Relaxed structures from a DFT study of gaseous HfCp2Me; name: bis(cyclopentadienyl)(methyl)hafnium

They can include metastable forms and fragments. An ion may have rearranged or come apart. Learned potentials proposed many of the starting structures.

The neutral form of HfCp2Me (11 C, 13 H and 1 Hf atoms, doublet), relaxed in ωB97X-D3(BJ):
25
pbc="F F F"
Hf 0.125 -0.173 0.035
C 2.01 1.462 -0.084
C 1.903 1.013 1.258
C 0.658 1.469 1.783
C 0.013 2.214 0.757
C 0.84 2.2 -0.393
H 2.843 1.269 -0.761
H 2.638 0.409 1.788
H 0.299 1.334 2.803
H -0.959 2.7 0.84
H 0.615 2.669 -1.352
C -1.349 -0.335 -1.943
C -2.061 0.389 -0.944
C -2.327 -0.489 0.144
C -1.802 -1.765 -0.202
C -1.208 -1.671 -1.478
H -1.026 0.047 -2.911
H -2.353 1.437 -1.005
H -2.88 -0.245 1.05
H -1.818 -2.653 0.43
H -0.693 -2.477 -2
C 1.448 -1.967 0.449
H 1.438 -2.108 1.55
H 1.14 -2.929 0.006
H 2.506 -1.799 0.178

The cation of HfCp2Me (11 C, 13 H and 1 Hf atoms, charge +1, singlet), relaxed in ωB97X-D3(BJ):
25
pbc="F F F"
Hf 0.14 -0.168 -0.002
C 1.993 1.449 -0.106
C 1.935 0.99 1.233
C 0.696 1.421 1.787
C 0.002 2.163 0.796
C 0.796 2.17 -0.382
H 2.817 1.278 -0.803
H 2.703 0.413 1.748
H 0.356 1.243 2.81
H -0.967 2.647 0.921
H 0.551 2.673 -1.319
C -1.341 -0.356 -1.951
C -2.055 0.4 -0.985
C -2.295 -0.436 0.137
C -1.761 -1.727 -0.156
C -1.176 -1.678 -1.442
H -1.019 0 -2.932
H -2.358 1.442 -1.085
H -2.837 -0.155 1.042
H -1.792 -2.6 0.498
H -0.681 -2.505 -1.952
C 1.423 -1.921 0.403
H 1.17 -2.103 1.476
H 1.184 -2.857 -0.122
H 2.515 -1.782 0.383

The anion of HfCp2Me (11 C, 13 H and 1 Hf atoms, charge -1, singlet), relaxed in ωB97X-D3(BJ):
25
pbc="F F F"
Hf 0.099 -0.127 -0.025
C 1.166 2.035 -0.469
C 2.237 1.26 0.061
C 1.935 0.895 1.382
C 0.653 1.425 1.74
C 0.202 2.179 0.593
H 1.157 2.541 -1.433
H 3.102 0.913 -0.507
H 2.533 0.221 1.999
H 0.221 1.437 2.74
H -0.697 2.792 0.553
C -1.721 0.003 -1.661
C -2.174 0.512 -0.391
C -2.201 -0.57 0.565
C -1.837 -1.748 -0.165
C -1.55 -1.402 -1.494
H -1.669 0.546 -2.604
H -2.487 1.537 -0.197
H -2.619 -0.543 1.57
H -1.697 -2.741 0.269
H -1.152 -2.081 -2.25
C 1.461 -2.013 -0.113
H 1.343 -2.435 0.912
H 1.152 -2.806 -0.819
H 2.541 -1.828 -0.256
